Relaxed structures: I4/mmm In(101) on P63/mmc NbSe2(0001)

13 cells of In(101) on 12 of NbSe2(0001), with [35-3] along [1-100]; the film is strained by +0.7% and +0.1% in the plane and −0.5% along its normal. The learned potential PET-MAD placed the film on the substrate, for up to three pairs of terminations. DFT then relaxed up to 6 Å on each side of the interface, with the rest of the substrate held and the rest of the film rigid, and the same atoms of each slab alone.

The interface (In65Nb24Se48), relaxed in r2SCAN+rVV10:
137
Lattice="0 12.0086 0 -10.3998 -6.0043 0 0 0 38.4" pbc="T T F"
Se -6.942 -4.002 7.609
Se -8.675 -1 7.609
Se -5.209 -1 7.609
Se -1.742 -1 7.609
Se -6.942 2.002 7.609
Se -3.475 2.002 7.609
Se -0.009 2.002 7.609
Se -8.675 5.004 7.609
Se -5.209 5.004 7.609
Se -1.742 5.004 7.609
Se -3.475 8.006 7.609
Se -0.009 8.006 7.609
Nb -8.672 -3 9.277
Nb -5.206 -3 9.277
Nb -6.939 0.002 9.277
Nb -3.472 0.002 9.277
Nb -0.006 0.002 9.277
Nb -8.672 3.004 9.277
Nb -5.206 3.004 9.277
Nb -1.739 3.004 9.277
Nb -6.939 6.006 9.277
Nb -3.472 6.006 9.277
Nb -0.006 6.006 9.277
Nb -1.739 9.008 9.277
Se -6.939 -3.998 10.926
Se -8.672 -0.996 10.926
Se -5.206 -0.995 10.926
Se -1.739 -0.995 10.926
Se -6.939 2.007 10.926
Se -3.472 2.007 10.926
Se -0.006 2.007 10.926
Se -8.672 5.009 10.926
Se -5.206 5.009 10.926
Se -1.739 5.009 10.926
Se -3.472 8.011 10.926
Se -0.006 8.011 10.926
Se -8.687 -5.004 13.9
Se -6.926 -2.012 13.871
Se -8.665 0.988 13.905
Se -5.199 0.982 13.93
Se -1.764 0.987 13.924
Se -6.945 3.979 13.853
Se -3.475 3.977 13.86
Se -0.011 3.971 13.862
Se -5.199 7.016 13.9
Se -1.739 7.006 13.912
Se -3.472 9.997 13.883
Se -0.018 9.983 13.86
Nb -8.662 -2.964 15.519
Nb -5.203 -2.967 15.543
Nb -10.398 -0.064 15.512
Nb -6.938 -0.056 15.543
Nb -8.684 3.024 15.514
Nb -5.214 3.028 15.52
Nb -1.751 3.028 15.53
Nb -3.477 5.944 15.512
Nb -6.936 5.957 15.494
Nb -1.747 9.042 15.541
Nb -0.023 11.945 15.517
Nb -3.477 -0.071 15.57
Se -8.673 6.992 17.134
Se -6.939 -2.018 17.229
Se -8.689 0.994 17.166
Se -5.23 1.016 17.194
Se -1.733 0.997 17.179
Se -10.398 3.984 17.206
Se -6.952 4.002 17.183
Se -3.486 3.982 17.206
Se -0.002 3.978 17.2
Se -5.21 6.989 17.151
Se -1.732 6.965 17.156
Se -3.472 9.965 17.258
In -8.633 -4.92 19.929
In -6.079 1.584 19.88
In -1.827 6.261 19.93
In -10.095 -2.091 20.033
In -9.124 1.129 19.986
In -1.446 1.089 20
In -3.577 3.674 20.047
In -10.138 4.18 20.008
In -6.925 4.471 19.963
In -5.085 6.946 19.962
In -2.694 9.153 19.952
In -6.713 -2.288 20.071
In -4.102 -0.384 20.651
In -1.506 2.724 22.85
In -8.732 -2.346 22.902
In -7.87 0.78 22.886
In -4.73 1.807 22.936
In -10.339 3.061 22.912
In -3.941 5.007 22.914
In -0.734 5.92 22.922
In -9.467 6.445 22.904
In -6.314 7.259 22.915
In -2.155 -0.539 23.015
In -7.189 4.028 22.98
In -3.122 8.208 22.974
In -5.578 -1.613 23.056
In -10.118 -3.923 25.579
In -6.918 -2.999 25.579
In -3.718 -2.076 25.579
In -9.318 -0.69 25.579
In -6.118 0.234 25.579
In -2.918 1.157 25.579
In -8.518 2.543 25.579
In -5.318 3.467 25.579
In -2.118 4.391 25.579
In -7.718 5.776 25.579
In -4.518 6.7 25.579
In -1.318 7.624 25.579
In -0.518 10.857 25.579
In -8.233 -4.374 28.191
In -7.433 -1.141 28.191
In -4.233 -0.218 28.191
In -1.033 0.706 28.191
In -9.833 1.168 28.191
In -6.633 2.092 28.191
In -3.433 3.016 28.191
In -0.233 3.939 28.191
In -9.033 4.401 28.191
In -5.833 5.325 28.191
In -2.633 6.249 28.191
In -5.033 8.558 28.191
In -1.833 9.482 28.191
In -8.749 -2.505 30.888
In -5.549 -1.582 30.888
In -2.349 -0.658 30.888
In -7.949 0.728 30.888
In -4.749 1.651 30.888
In -1.55 2.575 30.888
In -10.349 3.037 30.888
In -7.149 3.961 30.888
In -3.949 4.885 30.888
In -0.75 5.808 30.888
In -9.549 6.27 30.888
In -6.349 7.194 30.888
In -3.149 8.118 30.888

The strained slab of I4/mmm In(101) alone (In65), relaxed in r2SCAN+rVV10:
65
Lattice="0 12.0086 0 -10.3998 -6.0043 0 0 0 24" pbc="T T F"
In -8.257 -4.212 6.73
In -7.455 -0.981 6.729
In -4.255 -0.058 6.729
In -1.058 0.868 6.732
In -9.856 1.329 6.729
In -6.656 2.252 6.732
In -3.459 3.178 6.729
In -0.257 4.1 6.729
In -9.06 4.562 6.731
In -5.861 5.485 6.729
In -2.657 6.409 6.73
In -5.057 8.717 6.731
In -1.856 9.642 6.731
In -8.698 -2.357 9.406
In -5.499 -1.433 9.405
In -2.3 -0.51 9.407
In -7.899 0.875 9.406
In -4.698 1.8 9.406
In -1.499 2.725 9.406
In -10.299 3.185 9.406
In -7.099 4.11 9.406
In -3.9 5.033 9.406
In -0.699 5.957 9.406
In -9.5 6.419 9.406
In -6.299 7.342 9.407
In -3.099 8.266 9.406
In -10.082 -3.782 11.989
In -6.882 -2.859 11.989
In -3.682 -1.935 11.989
In -9.282 -0.549 11.989
In -6.082 0.374 11.989
In -2.882 1.298 11.989
In -8.482 2.684 11.989
In -5.282 3.607 11.989
In -2.082 4.531 11.989
In -7.682 5.917 11.989
In -4.482 6.841 11.989
In -1.282 7.764 11.989
In -0.482 10.997 11.989
In -8.197 -4.234 14.601
In -7.397 -1.001 14.601
In -4.197 -0.077 14.601
In -0.997 0.847 14.601
In -9.797 1.309 14.601
In -6.597 2.232 14.601
In -3.397 3.156 14.601
In -0.197 4.08 14.601
In -8.997 4.542 14.601
In -5.797 5.465 14.601
In -2.597 6.389 14.601
In -4.997 8.698 14.601
In -1.797 9.622 14.601
In -8.713 -2.365 17.298
In -5.513 -1.441 17.298
In -2.313 -0.517 17.298
In -7.913 0.868 17.298
In -4.713 1.792 17.298
In -1.513 2.716 17.298
In -10.313 3.178 17.298
In -7.113 4.101 17.298
In -3.913 5.025 17.298
In -0.713 5.949 17.298
In -9.513 6.411 17.298
In -6.313 7.335 17.298
In -3.113 8.258 17.298
